Relaxed structures: P-3m1 SiTe2(01-11) on Fm-3m Cu(100)

4 cells of SiTe2(01-11) on 18 of Cu(100), with [2-1-10] along [011]; the film is strained by +0.5% and +0.0% in the plane and +0.0% along its normal. The learned potential PET-MAD placed the film on the substrate, for up to three pairs of terminations. DFT then relaxed up to 6 Å on each side of the interface, with the rest of the substrate held and the rest of the film rigid, and the same atoms of each slab alone.

The interface (126 Cu, 16 Si and 32 Te atoms), relaxed in r2SCAN+rVV10:
174
Lattice="7.5718 0 0 0 15.1436 0 0 0 35.84" pbc="T T F"
Cu 0 -0.001 6.796
Cu 2.524 -0.001 6.796
Cu 5.048 -0.001 6.796
Cu 0 2.523 6.796
Cu 2.524 2.523 6.796
Cu 5.048 2.523 6.796
Cu 0 5.047 6.796
Cu 2.524 5.047 6.796
Cu 5.048 5.047 6.796
Cu 0 7.571 6.796
Cu 2.524 7.571 6.796
Cu 5.048 7.571 6.796
Cu 0 10.095 6.796
Cu 2.524 10.095 6.796
Cu 5.048 10.095 6.796
Cu 0 12.618 6.796
Cu 2.524 12.618 6.796
Cu 5.048 12.618 6.796
Cu 1.261 1.261 8.514
Cu 3.785 1.261 8.514
Cu 6.309 1.261 8.514
Cu 1.261 3.785 8.514
Cu 3.785 3.785 8.514
Cu 6.309 3.785 8.514
Cu 1.261 6.308 8.514
Cu 3.785 6.308 8.514
Cu 6.309 6.308 8.514
Cu 1.261 8.832 8.514
Cu 3.785 8.832 8.514
Cu 6.309 8.832 8.514
Cu 1.261 11.356 8.514
Cu 3.785 11.356 8.514
Cu 6.309 11.356 8.514
Cu 1.261 13.88 8.514
Cu 3.785 13.88 8.514
Cu 6.309 13.88 8.514
Cu 0.001 0.001 10.291
Cu 2.525 0.001 10.291
Cu 5.048 0.001 10.291
Cu 0.001 2.525 10.291
Cu 2.525 2.525 10.291
Cu 5.048 2.525 10.291
Cu 0.001 5.049 10.291
Cu 2.525 5.049 10.291
Cu 5.048 5.049 10.291
Cu 0.001 7.573 10.291
Cu 2.525 7.573 10.291
Cu 5.048 7.573 10.291
Cu 0.001 10.097 10.291
Cu 2.525 10.097 10.291
Cu 5.048 10.097 10.291
Cu 0.001 12.62 10.291
Cu 2.525 12.62 10.291
Cu 5.048 12.62 10.291
Cu 1.262 1.262 12.045
Cu 3.786 1.262 12.045
Cu 6.31 1.262 12.045
Cu 1.262 3.786 12.045
Cu 3.786 3.786 12.045
Cu 6.31 3.786 12.045
Cu 1.262 6.31 12.045
Cu 3.786 6.31 12.045
Cu 6.31 6.31 12.045
Cu 1.262 8.834 12.045
Cu 3.786 8.834 12.045
Cu 6.31 8.834 12.045
Cu 1.262 11.358 12.045
Cu 3.786 11.358 12.045
Cu 6.31 11.358 12.045
Cu 1.262 13.882 12.045
Cu 3.786 13.882 12.045
Cu 6.31 13.882 12.045
Cu 2.514 0.007 13.814
Cu 5.057 0.005 13.805
Cu 7.563 0.01 13.807
Cu 2.526 2.53 13.803
Cu 5.043 2.525 13.811
Cu 7.567 2.524 13.804
Cu 0.01 5.041 13.818
Cu 2.534 5.036 13.809
Cu 5.035 5.038 13.806
Cu 0.012 7.578 13.813
Cu 2.534 7.582 13.808
Cu 5.04 7.577 13.805
Cu -0.001 10.101 13.803
Cu 2.53 10.095 13.803
Cu 5.053 10.096 13.812
Cu 2.514 12.612 13.818
Cu 5.06 12.609 13.806
Cu 7.562 12.607 13.808
Cu 6.295 6.311 15.529
Cu 3.803 13.881 15.53
Cu 6.31 1.249 15.617
Cu 1.235 1.302 15.586
Cu 3.794 1.297 15.558
Cu 6.29 3.749 15.561
Cu 1.293 3.763 15.599
Cu 3.773 3.795 15.643
Cu 1.312 6.309 15.557
Cu 3.784 6.298 15.595
Cu 3.789 8.821 15.617
Cu 1.293 8.875 15.588
Cu 6.307 8.867 15.558
Cu 1.233 11.333 15.598
Cu 3.805 11.321 15.562
Cu 6.321 11.367 15.641
Cu 1.214 13.881 15.555
Cu 6.311 13.869 15.593
Cu 2.507 0.007 17.211
Cu 7.561 5.069 17.207
Cu 0.023 7.578 17.214
Cu 2.53 12.641 17.209
Cu 5.142 7.528 17.349
Cu 4.96 15.099 17.348
Cu 5.056 2.489 17.406
Cu 0 2.556 17.436
Cu 5.123 5.077 17.366
Cu 2.501 7.568 17.386
Cu 2.529 10.131 17.442
Cu 5.044 10.06 17.402
Cu 4.97 12.646 17.371
Cu 0.061 12.657 17.448
Cu 0.031 15.134 17.387
Cu 2.526 2.484 17.457
Cu 2.459 5.088 17.46
Cu 0.002 10.055 17.456
Te 3.927 3.947 19.3
Te 6.186 11.516 19.297
Te 6.168 0.907 19.403
Si 6.008 6.254 19.369
Te 3.937 8.473 19.412
Si 4.101 13.852 19.366
Si 2.051 6.312 19.531
Si 0.492 13.859 19.53
Te 0.25 4.219 19.583
Te 2.31 11.801 19.596
Te 2.289 0.671 19.698
Te 0.231 8.24 19.702
Te 5.829 5.921 22.04
Te 4.269 13.511 22.04
Te 2.229 5.92 22.131
Te 0.289 13.495 22.135
Si 2.251 0.25 22.633
Si 0.255 7.817 22.632
Si 6.019 0.299 22.686
Si 4.063 7.865 22.678
Te 0.305 2.21 22.789
Te 4.082 2.22 22.784
Te 2.119 9.779 22.794
Te 5.917 9.789 22.786
Te 0.28 7.432 25.252
Te 4.066 7.432 25.252
Te 2.173 15.004 25.252
Te 5.959 15.004 25.252
Si 0.328 1.735 25.488
Si 4.114 1.735 25.488
Si 2.221 9.306 25.488
Si 6.007 9.306 25.488
Te 2.033 3.838 25.605
Te 5.819 3.838 25.605
Te 0.14 11.409 25.605
Te 3.926 11.409 25.605
Si 1.44 3.791 28.073
Si 5.226 3.791 28.073
Si 3.333 11.362 28.073
Si 7.119 11.362 28.073
Te 0.758 1.376 28.227
Te 4.544 1.376 28.227
Te 2.651 8.948 28.227
Te 6.437 8.948 28.227
Te 3.329 5.064 29.161
Te 7.115 5.064 29.161
Te 1.436 12.636 29.161
Te 5.222 12.636 29.161

The strained slab of P-3m1 SiTe2(01-11) alone (16 Si and 32 Te atoms), relaxed in r2SCAN+rVV10:
48
Lattice="7.5718 0 0 0 15.1436 0 0 0 24" pbc="T T F"
Te 0.938 4.585 6.836
Te 4.724 4.585 6.836
Te 2.83 12.157 6.835
Te 6.616 12.157 6.835
Te 1.646 0.669 7.888
Te 5.432 0.669 7.889
Si 2.829 5.86 7.914
Si 6.614 5.86 7.914
Te 3.539 8.241 7.889
Te 7.325 8.241 7.888
Si 0.935 13.432 7.913
Si 4.721 13.432 7.913
Te 2.285 5.71 10.392
Te 6.071 5.709 10.392
Te 0.392 13.282 10.391
Te 4.178 13.282 10.391
Si 2.209 0.163 10.544
Si 5.995 0.163 10.544
Si 0.316 7.734 10.544
Si 4.102 7.734 10.544
Te 0.303 2.049 10.839
Te 4.088 2.049 10.839
Te 2.195 9.62 10.839
Te 5.981 9.62 10.839
Te 0.343 7.298 13.26
Te 4.129 7.298 13.26
Te 2.236 14.87 13.26
Te 6.022 14.87 13.26
Si 0.391 1.601 13.496
Si 4.177 1.601 13.496
Si 2.284 9.172 13.496
Si 6.07 9.172 13.496
Te 2.096 3.703 13.613
Te 5.882 3.703 13.613
Te 0.203 11.275 13.613
Te 3.989 11.275 13.613
Si 1.503 3.656 16.08
Si 5.289 3.656 16.08
Si 3.396 11.228 16.08
Si 7.182 11.228 16.08
Te 0.821 1.242 16.234
Te 4.607 1.242 16.234
Te 2.714 8.813 16.234
Te 6.5 8.813 16.234
Te 3.392 4.93 17.169
Te 7.178 4.93 17.169
Te 1.499 12.501 17.169
Te 5.285 12.501 17.169
